Relaxed point defects in YCuZr2O6 (R-3m)

Each is one defect in a periodic cell, named by the atoms that it adds and removes. Nearby atoms may have rearranged, and its site needn't be the most stable one. Unless it was free, the lattice is the bulk crystal's, which may come from another functional.

One O vacancy (Cu9O53Y9Zr18, charge +2), loosely relaxed in r2SCAN:
89
Lattice="-10.6953 0 0 -5.3476 9.2624 0 -1.7825 -1.0292 -11.7437" pbc="T T T"
Y -8.918 -1.027 -11.736
Y -7.138 2.061 -11.735
Y -3.598 2.055 -11.733
Y -12.488 5.177 -11.723
O -10.765 0.006 -10.769
O -12.488 3.09 -10.777
O -8.95 3.145 -10.77
O -5.37 3.089 -10.796
O -14.273 6.192 -10.791
O -7.139 6.177 -10.793
O -6.974 -0.089 -10.626
O -3.72 -0.105 -10.635
O -10.684 6.362 -10.629
O -5.331 5.133 -9.333
O -10.701 2.063 -9.21
O -7.174 2.108 -9.241
O -3.58 2.094 -9.234
O -12.515 5.14 -9.236
O -14.323 8.247 -9.24
O -8.87 5.171 -9.11
O -7.128 8.18 -9.102
Zr -5.355 3.102 -8.764
Zr -7.028 6.113 -8.761
Zr -14.28 6.173 -8.762
Zr -10.72 0.003 -8.744
Zr -12.504 3.101 -8.748
Zr -8.931 3.108 -8.739
Zr -7.284 0.086 -8.636
Zr -3.469 0.078 -8.641
Zr -10.717 6.051 -8.632
O -5.389 0.793 -7.836
O -12.298 7.355 -7.834
O -9.417 7.493 -7.801
O -8.926 1.04 -7.679
O -12.504 1.063 -7.701
O -14.308 4.144 -7.707
O -10.735 4.124 -7.691
O -7.026 4.123 -7.685
O -15.995 7.103 -7.687
Cu -5.392 0.822 -5.976
Cu -12.331 7.352 -5.974
Cu -9.248 7.405 -5.961
Cu -8.891 1.043 -5.861
Cu -1.823 1.042 -5.887
Cu -10.706 4.125 -5.875
Cu -7.082 4.116 -5.875
Cu -3.624 4.154 -5.896
Cu -5.324 7.131 -5.88
O -5.377 1.036 -4.161
O -12.519 7.246 -4.159
O -8.92 7.228 -4.173
O -1.794 1.037 -4.087
O -8.934 1.074 -4.06
O -10.681 4.092 -4.074
O -7.174 4.112 -4.067
O -3.603 4.139 -4.086
O -5.362 7.208 -4.075
Zr -3.592 2.087 -3.076
Zr -10.732 8.246 -3.091
Zr -7.143 8.236 -3.095
Zr -10.717 2.072 -3.022
Zr -7.152 2.073 -3.021
Zr -5.374 5.149 -3.041
Zr -12.49 5.153 -3.043
Zr -8.937 5.162 -3.041
Zr -14.272 8.252 -3.044
O -3.598 0.014 -2.566
O -12.505 3.103 -2.556
O -10.721 6.195 -2.599
O -10.711 0.006 -2.535
O -7.142 0.018 -2.542
O -8.926 3.101 -2.453
O -5.373 3.08 -2.542
O -14.26 6.187 -2.517
O -7.162 6.186 -2.547
O -10.759 2.049 -0.956
O -3.584 2.084 -1.007
O -12.452 5.14 -0.98
O -5.385 5.141 -0.987
O -8.946 5.212 -0.965
O -10.73 8.227 -1.011
O -7.145 8.239 -1.03
O -14.27 8.268 -0.979
O -7.115 2.047 -0.93
Y -3.586 0.006 -0.203
Y -14.263 6.178 -0.081
Y -8.936 3.105 -0.036
Y -7.15 6.212 -0.034
Y -5.387 9.253 -0.037

One O vacancy (Cu9O53Y9Zr18, charge +1, atomic moments summing to 0.7 μB), loosely relaxed in r2SCAN:
89
Lattice="-10.6953 0 0 -5.3476 9.2624 0 -1.7825 -1.0292 -11.7437" pbc="T T T"
Y -8.922 -1.028 -11.735
Y -1.836 -1.021 -11.711
Y -3.596 2.039 -11.71
Y -12.494 5.175 -11.742
O -10.735 0.027 -10.772
O -12.481 3.091 -10.777
O -8.946 3.118 -10.806
O -5.369 3.086 -10.79
O -14.278 6.182 -10.795
O -7.145 6.177 -10.791
O -6.995 -0.08 -10.643
O -3.734 -0.086 -10.616
O -10.703 6.36 -10.643
O -7.178 2.115 -9.251
O -5.356 5.142 -9.319
O -10.684 2.081 -9.227
O -3.573 2.11 -9.211
O -12.525 5.141 -9.211
O -8.882 5.141 -9.187
O -14.321 8.226 -9.224
O -7.11 8.199 -9.164
Zr -8.924 3.108 -8.766
Zr -5.367 3.096 -8.76
Zr -7.081 6.14 -8.762
Zr -14.304 6.161 -8.765
Zr -10.725 0.019 -8.737
Zr -12.493 3.091 -8.741
Zr -7.27 0.092 -8.644
Zr -10.703 6.056 -8.641
Zr -3.438 0.094 -8.539
O -5.41 0.78 -7.89
O -9.296 7.396 -7.85
O -12.234 7.38 -7.827
O -8.921 1.041 -7.685
O -12.436 1.073 -7.705
O -10.709 4.133 -7.692
O -7.061 4.14 -7.682
O -14.332 4.15 -7.7
O -16.033 7.116 -7.685
Cu -4.984 0.751 -5.962
Cu -12.301 7.328 -5.975
Cu -9.097 7.695 -5.954
Cu -2.405 0.763 -5.874
Cu -8.891 1.044 -5.87
Cu -7.095 4.139 -5.873
Cu -3.648 4.117 -5.892
Cu -10.694 4.164 -5.878
Cu -5.353 7.128 -5.879
O -12.492 7.225 -4.163
O -5.417 1.049 -4.127
O -1.776 1.042 -4.085
O -8.928 1.073 -4.071
O -10.686 4.124 -4.079
O -7.169 4.118 -4.067
O -3.607 4.141 -4.084
O -8.941 7.207 -4.137
O -5.362 7.199 -4.076
Zr -3.587 2.078 -3.1
Zr -10.729 8.246 -3.095
Zr -7.15 8.253 -3.101
Zr -10.734 2.057 -3.032
Zr -7.139 2.059 -3.036
Zr -12.486 5.152 -3.036
Zr -8.937 5.173 -3.039
Zr -5.378 5.154 -3.037
Zr -14.283 8.254 -3.028
O -3.599 0.011 -2.566
O -12.501 3.11 -2.564
O -10.702 0.003 -2.548
O -7.161 -0.003 -2.535
O -8.935 3.103 -2.467
O -5.37 3.094 -2.532
O -14.257 6.195 -2.513
O -10.728 6.191 -2.547
O -7.158 6.188 -2.538
O -10.768 2.038 -0.958
O -7.113 2.036 -0.951
O -3.575 2.087 -1.02
O -12.469 5.131 -0.968
O -8.941 5.212 -0.962
O -5.381 5.151 -0.981
O -10.729 8.24 -1.009
O -7.135 8.25 -1.025
O -14.289 8.271 -0.959
Y -3.577 0.018 -0.189
Y -8.935 3.101 -0.066
Y -14.272 6.182 -0.074
Y -5.355 3.088 -0.014
Y -7.153 6.213 -0.022

One Y vacancy (Cu9O54Y8Zr18, charge -3), loosely relaxed in r2SCAN:
89
Lattice="-10.6953 0 0 -5.3476 9.2624 0 -1.7825 -1.0292 -11.7437" pbc="T T T"
Y -12.477 5.147 -11.732
O -7.129 -0.004 -10.797
O -12.476 3.079 -10.77
O -8.917 3.092 -10.795
O -5.345 3.089 -10.8
O -14.266 6.182 -10.77
O -10.685 6.179 -10.768
O -10.624 0.039 -10.695
O -3.635 0.038 -10.699
O -7.133 6.099 -10.699
O -7.131 2.057 -9.273
O -12.475 5.147 -9.255
O -10.692 2.098 -9.205
O -3.564 2.096 -9.213
O -8.946 5.126 -9.201
O -5.316 5.129 -9.214
O -14.225 8.216 -9.202
O -10.73 8.213 -9.207
O -7.127 8.234 -9.014
Zr -10.697 -0.004 -8.751
Zr -7.129 -0.003 -8.759
Zr -3.557 -0.007 -8.754
Zr -8.912 3.086 -8.757
Zr -5.344 3.087 -8.765
Zr -7.13 6.181 -8.755
Zr -12.477 3.092 -8.72
Zr -14.253 6.171 -8.719
Zr -10.7 6.17 -8.713
O -8.887 1.043 -7.692
O -5.365 1.042 -7.707
O -12.477 1.117 -7.675
O -14.231 4.132 -7.673
O -10.727 4.131 -7.652
O -7.123 4.089 -7.706
O -15.963 7.157 -7.673
O -12.477 7.166 -7.652
O -8.991 7.161 -7.665
Cu -8.85 1.063 -5.885
Cu -5.359 1.061 -5.9
Cu -1.826 1.101 -5.875
Cu -7.107 4.092 -5.899
Cu -3.567 4.117 -5.874
Cu -5.306 7.134 -5.872
Cu -8.975 7.173 -5.862
Cu -10.719 4.141 -5.849
Cu -12.469 7.176 -5.848
O -8.834 1.074 -4.082
O -5.351 1.069 -4.096
O -1.863 1.077 -4.074
O -7.099 4.103 -4.096
O -3.598 4.102 -4.075
O -5.351 7.118 -4.071
O -8.94 7.192 -4.055
O -10.702 4.145 -4.043
O -12.461 7.194 -4.042
Zr -10.697 2.054 -2.993
Zr -7.126 2.065 -3.032
Zr -3.573 2.064 -3.028
Zr -12.483 5.148 -2.983
Zr -8.914 5.148 -2.99
Zr -5.35 5.142 -3.027
Zr -14.268 8.242 -2.994
Zr -10.698 8.237 -2.989
Zr -7.129 8.24 -2.997
O -10.698 0.002 -2.733
O -7.096 0.022 -2.54
O -3.603 0.02 -2.546
O -12.511 3.106 -2.535
O -8.881 3.108 -2.546
O -5.351 3.087 -2.492
O -14.263 6.14 -2.537
O -7.134 6.137 -2.543
O -10.696 6.177 -2.476
O -7.202 8.197 -1.053
O -10.695 2.136 -1.049
O -7.142 2.055 -0.978
O -3.558 2.052 -0.977
O -8.91 5.143 -0.953
O -5.349 5.157 -0.976
O -14.192 8.196 -1.049
O -10.695 8.238 -0.952
O -12.482 5.145 -0.948
Y -7.204 0.001 -0.004
Y -12.438 3.021 -0.001
Y -8.952 3.022 0
Y -5.351 3.088 -0.017
Y -14.299 6.243 -0.001
Y -7.094 6.243 -0.006
Y -8.838 9.26 -0.002

One Cu vacancy (Cu8O54Y9Zr18, charge -1), loosely relaxed in r2SCAN:
89
Lattice="-10.6953 0 0 -5.3476 9.2624 0 -1.7825 -1.0292 -11.7437" pbc="T T T"
Y -3.566 2.054 -11.708
Y -12.477 5.146 -11.731
Y -5.351 5.147 -11.707
O -10.674 0.011 -10.803
O -7.152 0.003 -10.791
O -3.564 -0.024 -10.757
O -12.463 3.086 -10.781
O -8.92 3.066 -10.792
O -5.355 3.082 -10.758
O -14.253 6.188 -10.781
O -10.681 6.183 -10.758
O -7.15 6.187 -10.757
O -8.91 5.096 -9.255
O -10.734 8.259 -9.255
O -7.086 8.258 -9.259
O -10.695 2.056 -9.233
O -7.132 2.056 -9.231
O -3.559 2.06 -9.233
O -12.481 5.142 -9.233
O -5.343 5.148 -9.234
O -14.261 8.231 -9.231
Zr -3.56 -0.062 -8.703
Zr -10.687 0.001 -8.74
Zr -7.137 -0.001 -8.733
Zr -12.478 3.087 -8.731
Zr -8.914 3.077 -8.733
Zr -5.341 3.088 -8.718
Zr -14.258 6.169 -8.731
Zr -10.642 6.202 -8.708
Zr -7.179 6.205 -8.703
O -8.91 7.203 -7.827
O -12.472 1.021 -7.678
O -8.911 1.026 -7.683
O -5.345 1.025 -7.68
O -14.26 4.114 -7.679
O -10.688 4.114 -7.682
O -7.129 4.115 -7.679
O -16.045 7.206 -7.678
O -12.471 7.205 -7.682
Cu -8.914 1.028 -5.874
Cu -12.438 1.091 -5.87
Cu -5.385 1.09 -5.872
Cu -10.735 4.054 -5.874
Cu -7.093 4.056 -5.872
Cu -3.565 4.117 -5.87
Cu -15.975 7.205 -5.87
Cu -12.547 7.202 -5.874
O -8.914 1.031 -4.065
O -5.349 1.031 -4.065
O -1.789 1.032 -4.063
O -10.702 4.124 -4.067
O -7.132 4.121 -4.064
O -3.567 4.12 -4.061
O -12.476 7.202 -4.067
O -5.354 7.203 -4.062
O -8.916 7.204 -3.918
Zr -10.695 2.059 -3.013
Zr -7.138 2.057 -3.026
Zr -3.564 2.069 -3.011
Zr -12.486 5.145 -3.004
Zr -5.341 5.147 -3.011
Zr -8.918 5.208 -3.041
Zr -14.263 8.239 -3.014
Zr -10.647 8.202 -3.042
Zr -7.183 8.206 -3.037
O -10.692 0.004 -2.512
O -7.135 -0.003 -2.511
O -3.568 0.049 -2.49
O -12.478 3.09 -2.512
O -8.919 3.086 -2.512
O -5.346 3.089 -2.513
O -10.74 6.15 -2.486
O -7.091 6.15 -2.489
O -14.26 6.177 -2.513
O -10.711 2.06 -0.963
O -7.123 2.063 -0.986
O -3.558 2.079 -0.953
O -5.326 5.143 -0.953
O -8.914 5.169 -0.987
O -14.268 8.22 -0.964
O -10.676 8.221 -0.988
O -7.145 8.226 -0.986
O -12.5 5.134 -0.942
Y -10.696 0 -0.013
Y -7.126 -0.002 -0.037
Y -3.569 0.006 0
Y -8.912 3.091 -0.036
Y -5.347 3.087 0
Y -7.127 6.169 -0.001

One Zr vacancy (Cu9O54Y9Zr17, charge -4), loosely relaxed in r2SCAN:
89
Lattice="-10.6953 0 0 -5.3476 9.2624 0 -1.7825 -1.0292 -11.7437" pbc="T T T"
Y -3.563 2.062 -11.718
Y -12.477 5.144 -11.717
Y -5.341 5.144 -11.721
O -10.682 0.004 -10.782
O -7.128 -0.004 -10.78
O -8.912 3.091 -10.78
O -3.575 0.022 -10.741
O -12.455 3.077 -10.726
O -5.365 3.076 -10.732
O -7.116 6.149 -10.741
O -14.256 6.195 -10.727
O -10.708 6.16 -10.734
O -10.686 2.057 -9.226
O -7.136 2.051 -9.234
O -3.56 2.074 -9.196
O -12.485 5.139 -9.192
O -8.917 5.14 -9.185
O -5.328 5.139 -9.196
O -14.255 8.234 -9.225
O -10.7 8.225 -9.192
O -7.125 8.232 -9.241
Zr -10.697 -0.007 -8.767
Zr -7.127 -0.006 -8.762
Zr -8.91 3.084 -8.761
Zr -3.559 -0.011 -8.749
Zr -12.466 3.079 -8.704
Zr -5.351 3.081 -8.715
Zr -14.256 6.18 -8.704
Zr -10.689 6.173 -8.733
Zr -7.131 6.178 -8.747
O -12.464 1.005 -7.719
O -8.91 1.024 -7.726
O -5.352 1.035 -7.721
O -14.254 4.114 -7.657
O -10.701 4.096 -7.676
O -7.118 4.099 -7.72
O -16.052 7.22 -7.716
O -12.492 7.202 -7.672
O -8.88 7.219 -7.717
Cu -8.818 1.071 -5.927
Cu -5.443 1.083 -5.922
Cu -12.473 1.293 -5.937
Cu -7.123 4.004 -5.92
Cu -10.754 4.138 -5.86
Cu -15.804 7.076 -5.934
Cu -12.487 7.148 -5.855
Cu -9.141 7.075 -5.937
Cu -14.2 4.149 -5.844
O -1.785 1.529 -4.178
O -9.351 6.953 -4.179
O -4.909 6.955 -4.173
O -8.807 1.08 -4.138
O -5.448 1.087 -4.134
O -7.131 4.003 -4.133
O -10.756 4.152 -4.048
O -3.509 4.153 -4.034
O -12.48 7.141 -4.042
Zr -7.131 2.057 -3.063
Zr -10.742 2.037 -3.014
Zr -3.522 2.036 -3.014
Zr -8.919 5.193 -3.02
Zr -5.34 5.194 -3.017
Zr -14.299 8.21 -3.017
Zr -10.657 8.206 -3.016
Zr -12.477 5.147 -2.925
O -7.128 -0.027 -2.498
O -10.547 0.088 -2.543
O -3.71 0.082 -2.546
O -8.939 3.097 -2.505
O -5.325 3.098 -2.502
O -7.131 6.001 -2.546
O -12.475 3.135 -2.336
O -10.738 6.149 -2.339
O -14.215 6.153 -2.336
O -7.13 2.059 -0.98
O -10.709 2.076 -0.917
O -3.549 2.077 -0.922
O -8.937 5.147 -0.925
O -5.322 5.147 -0.925
O -14.252 8.213 -0.919
O -10.701 8.207 -0.922
O -12.475 5.146 -0.83
O -7.126 8.233 -0.785
Y -7.131 6.22 -0.151
Y -8.872 9.236 -0.146
Y -5.387 9.239 -0.136
Y -8.916 3.09 -0.047
Y -5.343 3.087 -0.047
Y -12.473 9.256 -0.048

One Zr vacancy (Cu9O54Y9Zr17, charge -3, atomic moments summing to 1 μB), loosely relaxed in r2SCAN:
89
Lattice="-10.6953 0 0 -5.3476 9.2624 0 -1.7825 -1.0292 -11.7437" pbc="T T T"
Y -3.562 2.059 -11.719
Y -12.476 5.144 -11.723
Y -5.344 5.144 -11.72
O -10.688 0.001 -10.779
O -7.123 -0.008 -10.778
O -8.913 3.096 -10.775
O -3.572 0.019 -10.742
O -12.457 3.079 -10.737
O -5.361 3.078 -10.735
O -14.255 6.193 -10.738
O -10.707 6.16 -10.742
O -7.116 6.153 -10.739
O -10.689 2.056 -9.222
O -7.135 2.051 -9.235
O -3.558 2.072 -9.196
O -12.485 5.139 -9.206
O -8.918 5.143 -9.172
O -5.328 5.142 -9.194
O -14.256 8.233 -9.223
O -10.697 8.224 -9.186
O -7.125 8.233 -9.212
Zr -10.694 -0.006 -8.768
Zr -7.126 -0.006 -8.764
Zr -3.562 -0.008 -8.752
Zr -8.908 3.085 -8.762
Zr -12.468 3.084 -8.72
Zr -5.351 3.082 -8.721
Zr -14.254 6.178 -8.72
Zr -10.693 6.171 -8.745
Zr -7.129 6.175 -8.748
O -12.465 1.012 -7.701
O -8.909 1.025 -7.722
O -5.352 1.038 -7.715
O -14.246 4.117 -7.655
O -10.714 4.1 -7.671
O -7.115 4.097 -7.715
O -16.045 7.215 -7.701
O -12.493 7.192 -7.672
O -8.884 7.219 -7.699
Cu -8.806 1.078 -5.923
Cu -5.458 1.087 -5.916
Cu -12.469 1.274 -5.928
Cu -7.122 3.999 -5.915
Cu -10.767 4.146 -5.858
Cu -15.808 7.075 -5.928
Cu -9.137 7.076 -5.932
Cu -12.489 7.154 -5.857
Cu -14.2 4.158 -5.844
O -1.783 1.505 -4.188
O -9.334 6.96 -4.191
O -4.932 6.965 -4.183
O -8.805 1.082 -4.134
O -5.452 1.084 -4.128
O -7.132 4.001 -4.127
O -10.748 4.146 -4.051
O -3.516 4.15 -4.038
O -12.481 7.152 -4.048
Zr -7.131 2.059 -3.053
Zr -10.73 2.034 -3.007
Zr -3.531 2.036 -3.006
Zr -8.91 5.183 -3.014
Zr -5.349 5.185 -3.01
Zr -14.293 8.217 -3.009
Zr -10.664 8.214 -3.012
Zr -12.479 5.149 -2.93
O -3.707 0.079 -2.554
O -7.131 6.008 -2.551
O -7.128 -0.026 -2.492
O -10.551 0.084 -2.549
O -8.939 3.097 -2.501
O -5.322 3.096 -2.5
O -12.475 3.129 -2.358
O -14.222 6.155 -2.354
O -10.732 6.152 -2.361
O -7.128 2.061 -0.975
O -10.706 2.075 -0.922
O -3.552 2.077 -0.925
O -8.935 5.144 -0.932
O -5.323 5.143 -0.927
O -14.251 8.214 -0.924
O -10.702 8.21 -0.929
O -12.476 5.144 -0.846
O -7.125 8.233 -0.792
Y -7.13 6.224 -0.149
Y -8.866 9.233 -0.143
Y -5.39 9.236 -0.133
Y -7.126 -0.003 -0.038
Y -8.912 3.089 -0.036
Y -5.346 3.086 -0.03

One interstitial O atom (Cu9O55Y9Zr18, charge -2), loosely relaxed in r2SCAN:
91
Lattice="-10.6953 0 0 -5.3476 9.2624 0 -1.7825 -1.0292 -11.7437" pbc="T T T"
Y -7.129 2.058 -11.679
Y -3.57 2.056 -11.708
Y -5.351 5.139 -11.714
O -10.699 -0.001 -10.914
O -10.692 6.18 -10.879
O -7.06 -0.048 -10.766
O -3.633 -0.043 -10.781
O -5.341 3.091 -10.763
O -12.479 3.161 -10.776
O -8.917 3.169 -10.768
O -14.2 6.136 -10.777
O -7.194 6.137 -10.783
O -10.697 1.996 -9.395
O -14.315 8.262 -9.399
O -7.078 8.263 -9.405
O -7.154 2.042 -9.27
O -3.537 2.038 -9.266
O -5.348 5.174 -9.26
O -12.417 5.183 -9.018
O -8.972 5.185 -9.007
O -10.692 8.158 -8.996
Zr -10.695 0 -8.834
Zr -7.155 -0.026 -8.717
Zr -3.537 -0.027 -8.725
Zr -12.446 3.072 -8.724
Zr -8.943 3.074 -8.72
Zr -5.345 3.084 -8.719
Zr -14.255 6.208 -8.723
Zr -7.134 6.209 -8.726
Zr -10.694 6.169 -8.299
O -12.443 1.005 -7.719
O -8.941 1.009 -7.721
O -5.349 1.098 -7.698
O -10.696 3.724 -7.65
O -14.314 4.077 -7.701
O -7.072 4.073 -7.7
O -16.043 7.244 -7.721
O -12.829 7.4 -7.647
O -8.554 7.404 -7.645
O -10.69 6.181 -6.376
Cu -12.438 1.001 -5.899
Cu -8.94 1.014 -5.902
Cu -5.356 1.051 -5.891
Cu -7.125 4.1 -5.892
Cu -3.585 4.106 -5.892
Cu -16.046 7.251 -5.9
Cu -10.684 4.028 -5.833
Cu -8.827 7.247 -5.832
Cu -12.553 7.251 -5.832
O -8.913 1.033 -4.089
O -5.359 0.999 -4.083
O -1.778 1.014 -4.081
O -7.167 4.126 -4.083
O -3.555 4.13 -4.083
O -5.357 7.219 -4.081
O -10.681 4.118 -4
O -12.472 7.216 -3.999
O -8.913 7.208 -3.998
Zr -8.923 5.142 -3.052
Zr -10.707 8.23 -3.052
Zr -7.131 8.235 -3.075
Zr -10.697 2.071 -3.041
Zr -7.133 2.059 -3.028
Zr -3.566 2.065 -3.023
Zr -5.345 5.147 -3.022
Zr -12.475 5.15 -3.016
Zr -14.254 8.231 -3.041
O -5.352 3.085 -2.588
O -10.673 0.015 -2.53
O -7.154 0.031 -2.516
O -3.566 0.023 -2.515
O -12.493 3.075 -2.547
O -8.899 3.052 -2.514
O -14.278 6.17 -2.539
O -10.698 6.174 -2.496
O -7.111 6.164 -2.519
O -10.727 2.082 -0.977
O -7.086 2.085 -0.964
O -3.581 2.095 -0.982
O -12.502 5.129 -0.983
O -8.909 5.113 -1.026
O -5.329 5.114 -0.98
O -14.256 8.197 -0.976
O -7.107 8.245 -1.04
O -10.725 8.252 -1.026
Y -8.913 9.214 -0.051
Y -7.124 0 -0.013
Y -0.008 -0.002 -0.03
Y -8.911 3.094 -0.013
Y -10.648 6.201 -0.031
Y -7.174 6.2 -0.043

One interstitial O atom (Cu9O55Y9Zr18, charge -1, atomic moments summing to 1 μB), loosely relaxed in r2SCAN:
91
Lattice="-10.6953 0 0 -5.3476 9.2624 0 -1.7825 -1.0292 -11.7437" pbc="T T T"
Y -7.125 2.055 -11.698
Y -3.571 2.056 -11.711
Y -5.349 5.138 -11.728
O -10.7 0.012 -10.899
O -7.07 -0.04 -10.765
O -3.628 -0.038 -10.771
O -8.915 3.142 -10.767
O -5.344 3.086 -10.769
O -12.477 3.152 -10.768
O -14.215 6.146 -10.783
O -7.169 6.15 -10.787
O -10.693 6.181 -10.793
O -10.7 2.01 -9.352
O -14.318 8.267 -9.385
O -7.081 8.267 -9.379
O -7.145 2.04 -9.26
O -3.542 2.04 -9.259
O -5.345 5.158 -9.259
O -8.944 5.176 -9.073
O -12.433 5.188 -9.047
O -10.699 8.165 -9.011
Zr -10.697 0.004 -8.826
Zr -7.159 -0.019 -8.721
Zr -3.539 -0.019 -8.726
Zr -12.455 3.074 -8.724
Zr -8.931 3.066 -8.724
Zr -5.344 3.08 -8.726
Zr -14.273 6.207 -8.734
Zr -7.109 6.204 -8.738
Zr -10.675 6.141 -8.482
O -12.454 1.016 -7.705
O -8.936 1.018 -7.712
O -5.344 1.087 -7.692
O -10.681 3.838 -7.677
O -14.302 4.083 -7.697
O -7.088 4.085 -7.697
O -16.045 7.231 -7.713
O -8.57 7.358 -7.661
O -12.856 7.393 -7.641
O -10.713 6.358 -6.417
Cu -12.446 1.021 -5.891
Cu -8.94 1.042 -5.896
Cu -5.346 1.066 -5.886
Cu -7.146 4.102 -5.888
Cu -3.582 4.104 -5.887
Cu -12.442 7.126 -5.877
Cu -8.951 7.098 -5.882
Cu -16.048 7.226 -5.896
Cu -10.659 4.078 -5.848
O -8.91 1.028 -4.084
O -5.358 1.001 -4.079
O -1.781 1.013 -4.079
O -7.161 4.123 -4.077
O -3.557 4.131 -4.079
O -5.35 7.214 -4.083
O -10.679 4.121 -4.014
O -12.482 7.209 -4.032
O -8.909 7.196 -4.036
Zr -10.697 2.072 -3.026
Zr -7.132 2.056 -3.02
Zr -3.565 2.059 -3.021
Zr -12.477 5.145 -3.005
Zr -8.917 5.142 -3.028
Zr -5.346 5.143 -3.015
Zr -14.26 8.231 -3.018
Zr -10.703 8.23 -3.03
Zr -7.127 8.232 -3.041
O -5.348 3.083 -2.575
O -10.683 0.009 -2.526
O -7.145 0.013 -2.517
O -3.566 0.006 -2.524
O -12.49 3.078 -2.547
O -8.903 3.062 -2.509
O -14.272 6.171 -2.526
O -10.7 6.178 -2.505
O -7.112 6.171 -2.52
O -10.727 2.08 -0.973
O -7.091 2.078 -0.969
O -3.574 2.076 -0.982
O -12.488 5.13 -0.974
O -8.908 5.137 -0.999
O -5.339 5.119 -0.975
O -14.26 8.209 -0.971
O -10.708 8.244 -1.003
O -7.12 8.238 -1.009
Y -7.127 0.002 -0.014
Y -0.006 0.001 -0.023
Y -8.911 3.097 -0.017
Y -10.661 6.199 -0.014
Y -7.158 6.195 -0.013
Y -8.913 9.223 -0.033

One interstitial Y atom (Cu9O54Y10Zr18, charge +3), loosely relaxed in r2SCAN:
91
Lattice="-10.6953 0 0 -5.3476 9.2624 0 -1.7825 -1.0292 -11.7437" pbc="T T T"
Y -12.468 -1.017 -11.685
Y -5.345 -0.996 -11.703
Y -7.126 2.056 -11.659
O -7.127 6.097 -10.895
O -10.682 0.099 -10.753
O -3.557 0.126 -10.755
O -12.488 3.071 -10.804
O -14.286 6.216 -10.837
O -10.667 6.184 -10.828
O -7.153 -0.033 -10.721
O -9.046 3.016 -10.724
O -5.2 3.021 -10.741
O -12.479 5.214 -9.37
O -7.12 2.097 -9.294
O -8.909 5.113 -9.273
O -5.333 5.11 -9.3
O -7.13 8.122 -9.342
O -10.626 8.207 -9.221
O -14.329 8.203 -9.142
O -10.845 2.001 -8.878
O -3.412 2.007 -8.864
Zr -7.116 6.039 -8.892
Zr -12.475 3.248 -8.784
Zr -14.268 6.167 -8.801
Zr -10.68 6.167 -8.79
Zr -10.716 -0.05 -8.723
Zr -7.134 0 -8.702
Zr -3.547 -0.041 -8.726
Zr -8.931 3.038 -8.708
Zr -5.314 3.041 -8.723
O -8.813 1.028 -7.7
O -5.43 0.995 -7.711
O -7.111 4.079 -7.723
O -14.211 4.254 -7.71
O -10.744 4.25 -7.704
O -12.448 7.183 -7.726
O -16.175 7.084 -7.529
O -8.813 7.112 -7.529
O -1.781 0.249 -7.334
Y -7.135 7.585 -6.061
Cu -8.836 1.048 -5.893
Cu -5.426 1.003 -5.902
Cu -7.135 4.131 -5.921
Cu -14.211 4.319 -5.908
Cu -10.727 4.316 -5.899
Cu -15.136 6.679 -5.881
Cu -9.864 6.752 -5.863
Cu -12.48 7.164 -5.924
Cu -12.482 1.126 -5.775
O -8.663 7.177 -4.359
O -5.581 7.155 -4.359
O -5.383 1.032 -4.098
O -8.892 1.079 -4.089
O -10.718 4.141 -4.103
O -7.167 4.21 -4.119
O -3.501 4.186 -4.114
O -12.521 7.283 -4.124
O -1.793 1.181 -4.008
Zr -10.697 2.081 -3.077
Zr -7.123 2.111 -3.067
Zr -12.476 5.203 -3.095
Zr -8.897 5.183 -3.082
Zr -5.37 5.168 -3.052
Zr -3.569 2.1 -3.044
Zr -14.232 8.308 -3.028
Zr -10.739 8.332 -3.03
Zr -7.137 8.26 -2.923
O -10.701 -0.037 -2.658
O -5.344 3.134 -2.673
O -10.639 6.285 -2.693
O -3.567 -0.013 -2.606
O -8.911 3.132 -2.554
O -14.334 6.257 -2.602
O -7.144 0.042 -2.504
O -12.483 3.157 -2.504
O -7.117 6.221 -2.455
O -10.687 1.995 -1.057
O -12.448 5.238 -1.075
O -7.08 2.114 -1.022
O -3.617 2.062 -1.016
O -5.333 5.07 -0.984
O -8.958 5.174 -1.038
O -14.277 8.282 -0.986
O -10.691 8.288 -0.992
O -7.125 8.295 -0.918
Y -12.453 3.109 -0.176
Y -8.935 3.097 -0.159
Y -7.149 6.141 -0.055
Y -14.244 6.171 -0.081
Y -7.144 0.039 -0.035
Y -10.691 6.224 -0.046
